Relaxed structures: P4/nmm WO3(001) on Pm-3m Sr3BiN(100)

2 cells of WO3(001) on 2 of Sr3BiN(100), with [100] along [001]; the film is strained by −1.8% and −1.8% in the plane and +2.6% along its normal. The learned potential PET-MAD placed the film on the substrate, for up to three pairs of terminations. DFT then relaxed up to 6 Å on each side of the interface, with the rest of the substrate held and the rest of the film rigid, and the same atoms of each slab alone.

The interface (10 Bi, 10 N, 72 O, 30 Sr and 24 W atoms), relaxed in r2SCAN+rVV10:
146
Lattice="0 5.2091 0 -10.4183 0 0 0 0 64" pbc="T T F"
Sr -3.163 0.001 6.941
N -2.515 2.593 7.031
Sr -0.294 2.605 7.061
Bi -10.411 5.207 9.387
Sr -2.956 2.603 9.467
Sr -7.599 2.603 9.552
Bi -5.247 5.207 9.712
N -7.813 2.603 12.007
Sr -0.031 2.604 11.972
Sr -7.842 0 12.079
Sr -2.582 0 12.071
N -2.599 2.602 12.141
Sr -5.191 2.604 12.202
Bi -5.209 0 14.69
Bi 0 0 14.69
Sr -7.814 2.605 14.69
Sr -2.605 2.605 14.69
Sr -7.814 0 17.294
Sr -2.605 0 17.294
N -7.814 2.605 17.294
Sr -5.209 2.605 17.294
N -2.605 2.605 17.294
Sr 0 2.605 17.294
Bi -5.209 0 19.899
Bi 0 0 19.899
Sr -7.814 2.605 19.899
Sr -2.605 2.605 19.899
Sr -7.814 0 22.503
Sr -2.605 0 22.503
N -7.814 2.605 22.503
Sr -5.209 2.605 22.503
N -2.605 2.605 22.503
Sr 0 2.605 22.503
Bi -5.209 0 25.108
Bi 0 0 25.108
Sr -7.814 2.605 25.108
Sr -2.605 2.605 25.108
Sr -5.187 2.604 27.585
N -7.829 2.603 27.697
Sr -7.776 5.207 27.661
Sr -2.654 0 27.759
N -2.592 2.605 27.765
Sr -0.019 2.603 27.852
Bi -5.237 5.208 30.023
Sr -7.518 2.597 30.192
Sr -2.985 2.606 30.453
Bi -10.306 5.202 30.482
Sr -10.275 2.589 32.712
O -7.72 2.599 32.732
O -2.358 2.683 32.746
Sr -7.48 5.187 32.689
N -10.004 5.195 32.761
O -5.988 3.793 34.394
W -2.43 2.614 34.547
O -6.456 1.071 34.588
O -1.347 1.086 34.638
O -3.977 1.52 34.65
W -7.537 2.648 34.669
O -0.845 3.635 34.73
O -3.467 4.185 34.746
W -10.225 0.017 34.849
O -9.083 1.623 34.756
O -8.561 4.189 34.762
W -4.943 0.014 35.12
O -10.194 0.029 36.614
O -7.409 2.619 36.61
O -2.398 2.583 36.617
O -5.048 5.182 36.821
W -7.535 2.605 38.448
W -2.334 2.603 38.396
O -6.37 1.175 38.681
O -1.16 1.175 38.681
O -8.97 1.421 38.681
O -3.761 1.421 38.681
O -6.117 3.778 38.679
O -0.908 3.778 38.679
O -8.724 4.026 38.68
O -3.515 4.026 38.68
W -10.149 0.002 39.025
W -4.94 0.002 39.025
O -7.541 2.599 40.641
O -2.332 2.599 40.641
O -10.153 5.201 40.745
O -4.944 5.201 40.745
W -7.544 2.606 42.359
W -2.335 2.606 42.359
O -6.37 1.175 42.705
O -1.16 1.175 42.705
O -8.97 1.421 42.706
O -3.761 1.421 42.706
O -6.117 3.778 42.703
O -0.908 3.778 42.703
O -8.724 4.026 42.704
O -3.515 4.026 42.704
W -10.149 0.002 43.05
W -4.94 0.002 43.05
O -7.541 2.599 44.665
O -2.332 2.599 44.665
O -10.153 5.201 44.769
O -4.944 5.201 44.769
W -7.544 2.606 46.383
W -2.335 2.606 46.383
O -6.37 1.175 46.729
O -1.16 1.175 46.729
O -8.97 1.421 46.73
O -3.761 1.421 46.73
O -6.117 3.778 46.728
O -0.908 3.778 46.728
O -8.724 4.026 46.728
O -3.515 4.026 46.728
W -10.149 0.002 47.074
W -4.94 0.002 47.074
O -7.541 2.599 48.689
O -2.332 2.599 48.689
O -10.153 5.201 48.793
O -4.944 5.201 48.793
W -7.544 2.606 50.407
W -2.335 2.606 50.407
O -6.37 1.175 50.754
O -1.16 1.175 50.754
O -8.97 1.421 50.754
O -3.761 1.421 50.754
O -6.117 3.778 50.752
O -0.908 3.778 50.752
O -8.724 4.026 50.753
O -3.515 4.026 50.753
W -10.149 0.002 51.098
W -4.94 0.002 51.098
O -7.548 2.598 52.73
O -2.339 2.598 52.73
O -10.15 0.003 52.831
O -4.941 0.003 52.831
W -7.543 2.603 54.445
W -2.333 2.603 54.445
O -6.433 1.156 54.906
O -1.224 1.156 54.906
O -8.99 1.487 54.912
O -3.781 1.487 54.912
O -6.102 3.717 54.895
O -0.893 3.717 54.895
O -8.662 4.043 54.9
O -3.453 4.043 54.9
W -10.147 0 55.224
W -4.938 0 55.224
O -10.155 5.204 56.907
O -4.946 5.204 56.907

The strained slab of P4/nmm WO3(001) alone (72 O and 24 W atoms), relaxed in r2SCAN+rVV10:
96
Lattice="0 5.2091 0 -10.4183 0 0 0 0 38.4" pbc="T T F"
O -7.49 2.584 7.036
O -2.28 2.584 7.036
W -7.489 2.585 8.721
W -2.28 2.585 8.721
O -6.345 1.078 9.045
O -1.135 1.078 9.044
O -8.994 1.438 9.044
O -3.784 1.438 9.044
O -5.984 3.732 9.044
O -0.774 3.731 9.044
O -8.633 4.093 9.043
O -3.424 4.093 9.044
W -10.094 5.19 9.498
W -4.885 5.19 9.498
O -7.486 2.585 11.09
O -2.277 2.585 11.09
O -10.094 5.189 11.22
O -4.886 5.189 11.22
W -7.484 2.589 12.82
W -2.275 2.588 12.82
O -6.311 1.157 13.165
O -1.102 1.157 13.165
O -8.912 1.403 13.165
O -3.703 1.403 13.165
O -6.059 3.76 13.163
O -0.85 3.76 13.163
O -8.665 4.008 13.164
O -3.456 4.008 13.164
W -10.09 5.193 13.509
W -4.881 5.193 13.509
O -7.482 2.582 15.125
O -2.273 2.582 15.125
O -10.095 5.183 15.229
O -4.886 5.183 15.229
W -7.486 2.588 16.843
W -2.276 2.588 16.843
O -6.311 1.157 17.189
O -1.102 1.157 17.189
O -8.912 1.403 17.189
O -3.703 1.403 17.189
O -6.059 3.76 17.187
O -0.85 3.76 17.187
O -8.665 4.008 17.188
O -3.456 4.008 17.188
W -10.09 5.193 17.534
W -4.881 5.193 17.534
O -7.482 2.582 19.149
O -2.273 2.582 19.149
O -10.095 5.183 19.253
O -4.886 5.183 19.253
W -7.486 2.588 20.867
W -2.276 2.588 20.867
O -6.311 1.157 21.213
O -1.102 1.157 21.213
O -8.912 1.403 21.214
O -3.703 1.403 21.214
O -6.059 3.76 21.212
O -0.85 3.76 21.212
O -8.665 4.008 21.212
O -3.456 4.008 21.212
W -10.09 5.193 21.558
W -4.881 5.193 21.558
O -7.482 2.582 23.173
O -2.273 2.582 23.173
O -10.095 5.183 23.277
O -4.886 5.183 23.277
W -7.486 2.588 24.891
W -2.276 2.588 24.891
O -6.311 1.157 25.238
O -1.102 1.157 25.238
O -8.912 1.403 25.238
O -3.703 1.403 25.238
O -6.059 3.76 25.236
O -0.85 3.76 25.236
O -8.665 4.008 25.237
O -3.456 4.008 25.237
W -10.09 5.193 25.582
W -4.881 5.193 25.582
O -7.489 2.58 27.214
O -2.28 2.58 27.214
O -10.092 5.194 27.315
O -4.883 5.194 27.315
W -7.484 2.585 28.929
W -2.275 2.585 28.929
O -6.375 1.138 29.39
O -1.166 1.138 29.39
O -8.931 1.469 29.396
O -3.722 1.469 29.396
O -6.043 3.699 29.379
O -0.834 3.699 29.379
O -8.604 4.025 29.384
O -3.395 4.025 29.384
W -10.089 5.192 29.707
W -4.88 5.192 29.707
O -10.096 5.186 31.391
O -4.887 5.186 31.391
